Relaxed structures: InBiO4

In InBiO4, a fraction x of the In atoms was replaced by Tl. Every composition used one cell of 12 atoms with 2 of these sites, and the atoms and the lattice relaxed.

InBiO4 (Cmcm), relaxed in r2SCAN (our DFT code):
{"group": "Cmcm", "cell": {"a": 5.894, "b": 9.216, "c": 6.734}, "sites": [["Bi", "4c", 0, 0.3405, 0.75], ["In", "4a", 0, 0, 0], ["O", "8f", 0, 0.2283, 0.0008], ["O", "8g", 0.2404, 0.0127, 0.25]]}

InBiO4 (Cmcm), relaxed in BEEF-vdW (VASP):
{"group": "Cmcm", "cell": {"a": 6.022, "b": 9.37, "c": 6.895}, "sites": [["Bi", "4c", 0, 0.3407, 0.75], ["In", "4a", 0, 0, 0], ["O", "8f", 0, 0.2281, 0.5009], ["O", "8g", 0.2398, 0.013, 0.25]]}

InBiO4 (Cmcm), relaxed in vdW-DF-cx (VASP):
{"group": "Cmcm", "cell": {"a": 5.911, "b": 9.157, "c": 6.73}, "sites": [["Bi", "4c", 0, 0.3412, 0.75], ["In", "4a", 0, 0, 0], ["O", "8f", 0, 0.2319, 0.0109], ["O", "8g", 0.2408, 0.0056, 0.25]]}

InBiO4 (Cmcm), relaxed in r2SCANh (our DFT code):
{"group": "Cmcm", "cell": {"a": 5.877, "b": 9.174, "c": 6.721}, "sites": [["Bi", "4c", 0, 0.3409, 0.75], ["In", "4a", 0, 0, 0], ["O", "8f", 0, 0.2286, 0.5008], ["O", "8g", 0.2401, 0.0137, 0.25]]}

InBiO4 (Cmcm), relaxed in LDA (CP2K):
{"group": "Cmcm", "cell": {"a": 5.85, "b": 9.068, "c": 6.7}, "sites": [["Bi", "4c", 0, 0.3407, 0.75], ["In", "4a", 0, 0, 0], ["O", "8f", 0, 0.2315, 0.007], ["O", "8g", 0.2399, 0.0081, 0.25]]}

TlInBi2O8 (C2/m), relaxed in PBEsol (our DFT code):
{"group": "C2/m", "cell": {"a": 9.2, "b": 5.971, "c": 6.957, "beta": 91.51}, "sites": [["Bi", "4i", 0.1589, 0.5, 0.2359], ["In", "2a", 0, 0, 0], ["O", "4i", 0.2292, 0, 0.0045], ["O", "4i", 0.2332, 0, 0.5101], ["O", "8j", 0.013, 0.2418, 0.2373], ["Tl", "2c", 0, 0, 0.5]]}

TlInBi2O8 (C2/m), relaxed in BEEF-vdW (VASP):
{"group": "C2/m", "cell": {"a": 9.281, "b": 6.136, "c": 7.142, "beta": 91.34}, "sites": [["Bi", "4i", 0.1562, 0.5, 0.2372], ["In", "2a", 0, 0, 0], ["O", "4i", 0.2303, 0, 0.9997], ["O", "4i", 0.236, 0, 0.5114], ["O", "8j", 0.013, 0.2407, 0.2364], ["Tl", "2c", 0, 0, 0.5]]}

TlInBi2O8 (C2/m), relaxed in r2SCANh (our DFT code):
{"group": "C2/m", "cell": {"a": 9.059, "b": 5.983, "c": 6.959, "beta": 91.48}, "sites": [["Bi", "4i", 0.156, 0.5, 0.2366], ["In", "2a", 0, 0, 0], ["O", "4i", 0.2316, 0, 0.0011], ["O", "4i", 0.2352, 0, 0.5125], ["O", "8j", 0.0138, 0.2402, 0.2372], ["Tl", "2c", 0, 0, 0.5]]}

TlInBi2O8 (C2/m), relaxed in HSE06 (our DFT code):
{"group": "C2/m", "cell": {"a": 9.214, "b": 5.982, "c": 7.008, "beta": 91.88}, "sites": [["Bi", "4i", 0.1589, 0.5, 0.2349], ["In", "2a", 0, 0, 0], ["O", "4i", 0.2275, 0, 0.9962], ["O", "4i", 0.229, 0, 0.5195], ["O", "8j", 0.0195, 0.2411, 0.2367], ["Tl", "2c", 0, 0, 0.5]]}

TlBiO4 (Cmmm), relaxed in PBEsol (our DFT code) (doubtful: the cells may differ in a second way, such as a distortion that only some of them made, so their differences needn't come from the stated change):
{"group": "Cmmm", "cell": {"a": 6.97, "b": 7.274, "c": 3.398}, "sites": [["Bi", "2c", 0, 0.5, 0.5], ["O", "4h", 0.2014, 0, 0.5], ["O", "4i", 0, 0.3157, 0], ["Tl", "2a", 0, 0, 0]]}

TlBiO4 (Cmmm), relaxed in vdW-DF-cx (VASP) (doubtful: the cells may differ in a second way, such as a distortion that only some of them made, so their differences needn't come from the stated change):
{"group": "Cmmm", "cell": {"a": 7.016, "b": 7.279, "c": 3.429}, "sites": [["Bi", "2c", 0, 0.5, 0.5], ["O", "4h", 0.1998, 0, 0.5], ["O", "4i", 0, 0.3143, 0], ["Tl", "2a", 0, 0, 0]]}

TlBiO4 (Cmmm), relaxed in r2SCAN+rVV10 (our DFT code) (doubtful: the cells may differ in a second way, such as a distortion that only some of them made, so their differences needn't come from the stated change):
{"group": "Cmmm", "cell": {"a": 6.932, "b": 7.208, "c": 3.393}, "sites": [["Bi", "2c", 0, 0.5, 0.5], ["O", "4h", 0.2028, 0, 0.5], ["O", "4i", 0, 0.3155, 0], ["Tl", "2a", 0, 0, 0]]}

TlBiO4 (Cmmm), relaxed in r2SCANh (our DFT code) (doubtful: the cells may differ in a second way, such as a distortion that only some of them made, so their differences needn't come from the stated change):
{"group": "Cmmm", "cell": {"a": 6.927, "b": 7.236, "c": 3.369}, "sites": [["Bi", "2c", 0, 0.5, 0.5], ["O", "4h", 0.2033, 0, 0.5], ["O", "4i", 0, 0.3166, 0], ["Tl", "2a", 0, 0, 0]]}

TlBiO4 (Cmmm), relaxed in HSE06 (our DFT code) (doubtful: the cells may differ in a second way, such as a distortion that only some of them made, so their differences needn't come from the stated change):
{"group": "Cmmm", "cell": {"a": 6.934, "b": 7.285, "c": 3.351}, "sites": [["Bi", "2c", 0, 0.5, 0.5], ["O", "4h", 0.2033, 0, 0.5], ["O", "4i", 0, 0.3178, 0], ["Tl", "2a", 0, 0, 0]]}
